Relaxed structures: amorphous Sn39In36Ga25 oxide

A learned potential made each cell by melting and quenching, and DFT then relaxed it at 0 K.

A cell of the glass, with its volume free (Ga9In13O61Sn14), relaxed in r2SCAN+rVV10:
97
Lattice="10.6327 0 0 0 10.6327 0 0 0 10.6327" pbc="T T T"
O 6.056 4.398 0.083
O 1.94 10.092 0.14
Sn 4.645 5.882 0.162
Sn 3.714 0.713 0.5
O 10.276 1.234 0.457
O 0.004 4.866 0.637
O 7.79 9.343 0.824
Ga 8.853 5.307 0.937
In 1.947 7.828 0.884
O 2.854 5.863 1.017
O 10.548 8.758 1.277
O 5.201 10.152 1.412
Sn 6.346 2.888 1.451
O 8.265 3.633 1.481
O 5.762 6.942 1.473
O 1.622 3.088 1.617
O 4.443 2.253 1.667
Sn 0.475 0.018 1.831
Sn 1.229 4.923 2.244
O 2.502 0.588 2.302
O 7.384 1.331 2.331
O 8.491 6.541 2.354
O 3.227 8.467 2.471
Sn 6.916 10.029 2.57
Ga 2.875 2.401 2.7
Ga 9.266 2.765 2.741
O 1.06 6.824 2.763
O 5.899 4.301 3.001
O 10.469 1.439 3.105
Sn 6.666 6.331 3.3
In 9.92 7.921 3.25
O 8.76 9.72 3.348
O 10.332 4.235 3.419
O 2.828 4.853 3.581
O 0.728 9.668 3.594
In 3.104 6.866 3.81
O 6.376 8.439 3.789
Sn 2.752 9.846 3.895
O 3.24 2.509 4.426
O 8.437 2.552 4.396
O 4.668 10.459 4.401
Sn 4.505 4.105 4.593
O 5.019 6.171 4.61
In 9.564 0.456 4.713
O 7.865 5.668 4.921
O 2.443 8.287 5.158
O 5.497 2.485 5.335
In 9.52 4.125 5.324
O 10.06 7.429 5.278
O 2.311 0.326 5.497
O 7.509 0.277 5.616
Sn 5.965 9.4 5.623
Ga 4.051 1.256 5.734
Ga 7.192 2.124 5.712
O 10.446 2.244 6.156
Sn 0.829 8.365 6.429
O 7.508 8.395 6.4
O 10.365 10.136 6.405
O 3.924 4.501 6.49
Sn 8.483 6.664 6.587
Ga 1.301 1.253 6.747
O 4.754 8.126 6.697
O 8.017 3.306 6.872
O 5.114 0.129 6.979
O 2.965 1.994 7.142
O 9.907 5.209 7.069
In 4.945 6.152 7.116
O 1.881 6.844 7.212
In 8.561 9.736 7.587
O 6.927 5.845 7.695
Ga 9.446 2.357 7.816
O 9.726 7.707 7.884
O 1.799 9.567 7.916
O 8.144 1.069 8.234
In 3.8 9.171 8.165
O 5.517 2.718 8.284
Sn 3.559 3.398 8.386
Sn 0.66 5.899 8.4
O 0.514 1.425 8.499
Ga 6 0.892 8.641
O 1.572 4.168 8.723
In 7.191 4.06 8.835
O 4.208 5.243 8.945
O 6.845 9.711 8.936
O 9.248 3.4 9.331
Ga 0.845 10.404 9.28
O 9.733 9.823 9.428
O 4.488 10.604 9.489
O 0.755 7.188 9.916
O 4.278 7.763 9.852
O 2.86 2.219 10.001
O 8.303 6.253 10.118
In 0.68 2.986 10.25
In 9.397 7.959 10.274
In 8.372 0.588 10.41
O 6.635 1.682 10.402
In 5.924 8.79 10.596

A cell of the glass, with its volume free (Ga9In13O61Sn14), relaxed in r2SCAN+rVV10:
97
Lattice="10.7525 0 0 0 10.7525 0 0 0 10.7525" pbc="T T T"
Sn 0.986 1.579 0.149
O 8.133 3.518 0.1
O 6.356 9.568 0.175
Sn 4.467 0.051 0.335
Sn 3.401 4.079 0.559
O 5.897 1.762 0.682
O 5.381 4.634 0.78
O 0.553 10.46 0.751
O 9.934 1.948 1.191
O 9.339 8.687 1.167
O 2.608 5.693 1.312
O 5.88 7.244 1.437
O 10.011 5.384 1.538
O 3.421 2.404 1.671
In 7.448 8.407 1.948
In 10.736 7.342 1.999
In 8.643 3.917 2.081
In 9.694 10.728 2.147
O 4.547 0.128 2.323
O 2.058 8.066 2.325
Ga 5.636 5.618 2.37
Sn 5.355 2.035 2.637
O 7.369 5.414 2.838
O 7.695 10.281 2.802
O 1.244 3.381 2.981
O 7.316 2.436 3.079
O 4.851 4.106 3.201
Ga 2.537 2.138 3.299
In 2.641 6.283 3.315
Ga 1.948 9.505 3.429
O 1.536 0.577 3.52
O 0.011 9.229 3.571
O 8.431 7.632 3.814
O 0.424 6.367 3.925
O 4.644 6.691 3.856
O 9.39 0.957 4.249
O 9.273 4.068 4.188
O 4.072 1.94 4.353
Sn 0.51 4.326 4.527
Ga 8.253 2.555 4.748
In 7.728 5.81 4.827
Sn 7.742 10.367 4.767
O 2.904 8.933 4.932
Ga 0.348 0.817 5.027
O 2.524 4.856 5
Sn 10.091 7.97 5.005
O 5.84 9.633 5.136
In 4.564 3.803 5.253
Sn 4.712 8 5.34
O 6.771 4.021 5.519
O 7.048 1.276 5.63
O 0.581 2.528 5.636
O 8.847 9.283 5.953
O 9.049 6.603 6.302
O 6.288 6.93 6.259
O 0.589 10.375 6.301
O 0.787 7.697 6.395
O 0.406 4.915 6.485
O 8.896 2.844 6.708
In 5.325 0.218 6.767
O 4.166 5.06 6.915
Sn 2.107 9.276 6.941
O 5.067 2.361 7.013
O 3.292 0.172 7.077
Ga 2.325 4.961 7.073
O 3.888 7.959 7.174
Sn 6.979 3.015 7.273
In 7.765 8.161 7.449
Sn 10.721 3.131 7.562
Sn 10.557 6.478 7.749
O 6.943 10.04 7.728
O 1.996 3.236 7.799
Sn 5.27 6.21 8.064
In 3.436 1.832 8.436
O 6.531 4.573 8.511
O 1.69 6.07 8.491
O 9.444 7.87 8.669
O 10.015 4.74 8.768
O 1.428 9.074 8.83
O 7.303 1.971 8.993
O 6.506 7.455 9.012
O 5.105 0.477 9.199
O 10.525 1.924 9.212
Ga 6.938 10.664 9.465
O 4.248 3.377 9.628
O 4.22 6.456 9.761
In 2.455 7.591 9.951
In 10.326 9.208 10.009
O 8.713 0.03 10.13
O 2.722 0.922 10.222
Ga 8.899 1.902 10.213
Sn 6.217 3.376 10.219
Ga 5.4 7.901 10.512
In 0.257 5.12 10.558
O 1.53 3.504 10.694
O 0.555 7.227 10.695
O 3.831 8.924 10.718

A cell of the glass, with its volume free (Ga9In13O61Sn14), relaxed in r2SCAN+rVV10:
97
Lattice="10.6899 0 0 0 10.6899 0 0 0 10.6899" pbc="T T T"
O 8.45 10.635 0.162
In 0.142 3.178 0.258
O 6.787 7.986 0.31
O 4.346 3.23 0.359
In 8.424 6.677 0.674
Sn 6.134 4.006 0.92
Sn 6.952 0.917 0.986
O 10.078 5.056 1.144
O 4.113 7.234 1.117
O 3.423 10.108 1.3
O 1.628 2.479 1.532
O 0.448 10.387 1.462
O 2.204 5.421 1.829
O 1.337 7.765 1.775
In 5.209 8.947 1.781
O 7.558 5.095 1.965
O 6.478 2.426 2.241
O 9.35 2.398 2.179
Ga 0.397 6.21 2.214
In 3.188 3.585 2.33
In 2.168 0.632 2.36
O 5.006 4.71 2.415
O 9.432 7.477 2.357
Ga 10.548 8.976 2.506
O 6.284 10.55 2.664
Sn 3.029 7.102 2.837
Sn 9.172 4.246 2.945
O 8.972 10.067 3.005
O 6.38 7.456 3.092
O 3.825 1.722 3.191
O 3.909 8.708 3.674
Sn 9.448 1.112 3.826
O 10.556 5.397 3.765
Sn 5.666 1.54 3.895
Sn 6.167 5.54 3.854
O 0.845 0.971 4.032
In 7.725 8.749 3.974
O 4.213 6.061 4.32
O 0.49 8.912 4.254
O 1.91 6.735 4.434
O 2.363 3.68 4.517
O 7.995 4.898 4.455
O 7.57 1.479 4.626
O 9.888 2.911 4.813
O 5.775 3.565 4.969
In 0.036 7.014 5.284
O 6.185 9.347 5.31
Sn 4.674 7.94 5.41
Sn 1.116 2.465 5.5
O 8.778 7.729 5.486
O 9.609 0.141 5.74
In 7.945 3.263 5.747
Sn 2.727 5.33 5.678
O 6.182 6.561 5.712
Ga 0.654 10.029 5.699
O 4.979 1.286 5.858
O 0.854 5.401 6.391
O 1.643 0.692 6.501
Ga 4.954 3.027 6.557
Ga 5.478 10.405 6.675
O 3.505 6.87 6.751
O 3.947 9.364 6.763
Sn 7.781 6.722 6.907
O 0.921 8.549 6.899
O 3.391 3.885 7.04
O 7.677 4.756 7.217
Ga 8.604 0.42 7.254
O 0.742 2.867 7.419
O 8.324 2.218 7.518
Ga 2.668 8.191 7.83
O 6.886 10.601 7.804
O 9.558 6.628 7.859
O 6.756 7.754 8.248
Ga 1.369 1.257 8.327
O 5.594 3.182 8.294
In 0.271 4.862 8.252
O 9.424 9.859 8.405
Ga 10.518 8.082 8.481
Sn 7.621 3.611 8.868
O 1.396 7.043 8.915
O 3.119 1.601 8.971
Sn 3.64 3.582 9.188
O 1.502 10.081 9.178
O 3.828 8.409 9.322
O 4.004 5.548 9.449
O 9.486 4.074 9.475
In 7.401 9.383 9.473
O 0.048 1.485 9.707
In 5.436 6.954 9.69
O 1.703 4.275 9.767
In 3.566 10.42 9.977
O 6.862 5.248 10.09
O 9.811 8.229 10.271
Sn 10.406 10.29 10.304
O 7.22 2.592 10.545
O 5.722 10.473 10.528
In 2.462 6.423 10.567

A cell of the glass, with its volume free (Ga9In13O61Sn14), relaxed in r2SCAN+rVV10:
97
Lattice="10.7606 0 0 0 10.7606 0 0 0 10.7606" pbc="T T T"
Sn 8.857 5.513 0.015
O 10.739 1.456 0.167
O 10.741 6.8 0.428
Ga 1.498 0.494 0.456
O 9.301 9.592 0.708
O 8.338 1.902 0.85
Sn 3.847 6.852 0.879
Sn 2.566 3.587 0.959
In 5.964 4.412 0.954
Sn 6.57 1.147 1.303
O 9.64 4.297 1.445
O 5.267 8.458 1.503
O 7.664 5.95 1.696
O 2.611 8.126 1.803
Sn 10.03 2.304 1.897
O 2.434 5.526 1.899
O 2.013 0.136 2.164
O 5.001 5.788 2.217
O 1.188 2.822 2.329
O 4.907 0.797 2.373
O 6.513 3.017 2.398
In 0.924 6.948 2.405
In 3.77 9.806 2.368
O 7.374 -0.001 2.729
O 3.648 3.297 2.717
Sn 9.029 9.625 2.66
O 10.051 0.578 3.029
In 6.301 7.16 3.108
Sn 8.696 4.919 3.197
O 10.679 8.663 3.249
O 10.191 6.093 3.634
O 9.232 3.06 3.702
O 7.661 8.516 3.736
Sn 5.197 2.405 3.811
Ga 2.17 2.549 3.949
In 3.58 5.378 3.873
In 1.019 10.358 3.986
O 3.062 9.797 4.41
O 7.338 5.7 4.457
O 4.605 7.224 4.481
Ga 6.847 10.207 4.485
O 1.874 6.902 4.589
O 6.479 1.31 4.915
O 3.667 1.711 4.874
O 2.207 4.167 4.882
O 5.122 4.158 4.882
O 1.051 1.457 4.967
In 8.633 1.752 5.193
Ga 3.091 8.134 5.154
O 8.564 10.423 5.203
In 10.601 7.172 5.399
O 5.567 9.646 5.686
O 0.55 9.206 5.869
Sn 6.479 4.875 6.159
In 4.155 0.365 6.346
O 7.87 3.344 6.285
Ga 1.526 4.532 6.506
O 10.697 5.446 6.525
O 8.978 7.939 6.627
Ga 1.046 1.413 6.84
Ga 5.361 8.182 6.798
Sn 9.642 9.813 6.785
O 9.987 1.013 6.878
O 5.193 6.356 6.991
O 3.516 8.551 6.973
O 0.731 3.121 7.407
O 7.804 5.547 7.515
O 2.392 0.349 7.572
In 9.447 3.97 7.568
O 5.403 4.056 7.899
O 2.524 5.329 7.88
Ga 7.996 7.262 8.043
O 5.16 1.296 8.065
O 6.591 8.505 8.136
O 0.628 7.687 8.586
O 8.394 2.213 8.661
In 2.413 9.06 8.689
Sn 4.362 5.613 8.763
O 9.413 9.809 8.773
Sn 6.535 2.75 8.854
O 9.985 5.134 9.184
Sn 1.127 5.859 9.396
Ga 4.24 0.989 9.666
O 2.882 6.973 9.81
O 4.109 9.889 9.792
O 8.47 7.358 9.855
In 8.968 0.677 10.013
O 7.263 4.376 10.123
O 5.399 6.784 10.144
Sn 10.264 8.503 10.115
In 6.001 8.845 10.174
O 1.172 9.73 10.218
O 1.339 4.179 10.353
O 5.545 2.197 10.55
O 6.908 10.655 10.486
O 4.115 4.602 10.637
O 2.85 1.703 10.677

A cell of the glass, with its volume free (Ga9In13O61Sn14), relaxed in r2SCAN+rVV10:
97
Lattice="10.7476 0 0 0 10.7476 0 0 0 10.7476" pbc="T T T"
O 9.093 0.84 0.158
Ga 2.754 0.336 0.393
O 4.41 7.473 0.375
In 9.506 3.323 0.647
In 4.088 3.597 0.554
O 4.496 10.505 0.603
Ga 8.886 7.103 0.715
Sn 6.001 6.332 0.95
O 1.247 10.135 0.868
O 1.438 7.195 1.032
In 7.816 10.115 1.009
O 7.484 3.727 1.059
O 2.914 1.991 1.234
O 2.974 5.216 1.248
O 0.174 4.731 1.317
Sn 10.72 0.805 1.6
Ga 6.427 2.421 1.706
O 7.647 6.345 2.095
Sn 3.121 7.044 2.134
O 9.952 7.656 2.19
O 6.617 8.751 2.181
O 6.897 0.804 2.393
O 9.555 2.194 2.518
O 5.029 3.331 2.477
Ga 0.205 6.097 2.588
O 9.358 10.293 2.6
O 5.006 6.332 2.778
O 3.315 8.887 2.894
In 5.143 10.057 2.864
Ga 2.818 1.987 3.036
O 1.278 0.907 3.171
O 1.808 6.288 3.524
Ga 9.863 8.832 3.654
O 3.94 0.713 3.833
Ga 8.394 1.171 3.765
O 9.654 5.674 3.841
Sn 6.899 7.372 3.772
In 4.81 4.586 4.233
O 2.988 3.239 4.334
In 2.219 10.073 4.267
O 5.462 8.499 4.633
O 0.68 8.67 4.611
O 8.362 8.483 4.718
O 8.138 2.787 4.759
Sn 9.513 4.215 5.041
O 6.518 5.784 4.981
O 9.626 0.277 5.101
O 6.958 0.528 5.069
O 0.328 2.975 5.262
O 5.463 3.049 5.538
In 1.682 7.008 5.496
O 3.378 5.513 5.627
Sn 1.99 4.078 5.874
O 1.658 0.398 5.983
Ga 0.09 1.306 6.042
In 4.098 1.557 5.992
O 3.893 10.259 6.129
O 0.508 5.429 6.248
Sn 8.106 10.089 6.181
Sn 4.846 8.583 6.522
Sn 7.031 2.367 6.599
O 8.57 4.335 6.754
O 2.825 8.075 6.827
In 6.712 5.556 7.045
O 2.674 2.761 7.166
O 6.676 9.04 7.2
O 8.304 1.096 7.428
O 5.48 1.185 7.662
In 2.319 10.059 7.67
O 8.23 6.748 7.842
O 5.18 6.885 7.752
O 9.179 9.422 7.777
O 0.174 1.682 7.881
O 6.353 3.758 8.012
In 9.627 5.272 8.371
O 4.195 9.301 8.694
Sn 7.793 8.423 8.871
O 0.752 9.847 8.933
In 9.696 0.406 8.967
Sn 1.627 2.567 8.987
O 0.58 4.349 8.981
Sn 3.905 7.361 9.192
O 2.961 0.905 9.312
O 2.03 6.885 9.256
Sn 5.189 0.367 9.469
O 8.661 3.814 9.545
O 2.843 3.955 9.741
Ga 6.842 3.671 9.843
O 6.857 10.016 9.829
O 10.175 6.498 10.165
O 5.505 4.945 10.387
O 7.277 7.1 10.359
In 0.549 8.435 10.373
O 5.777 2.145 10.54
Sn 1.442 5.37 10.563
O 9.131 8.841 10.561
O 0.525 2.109 10.734
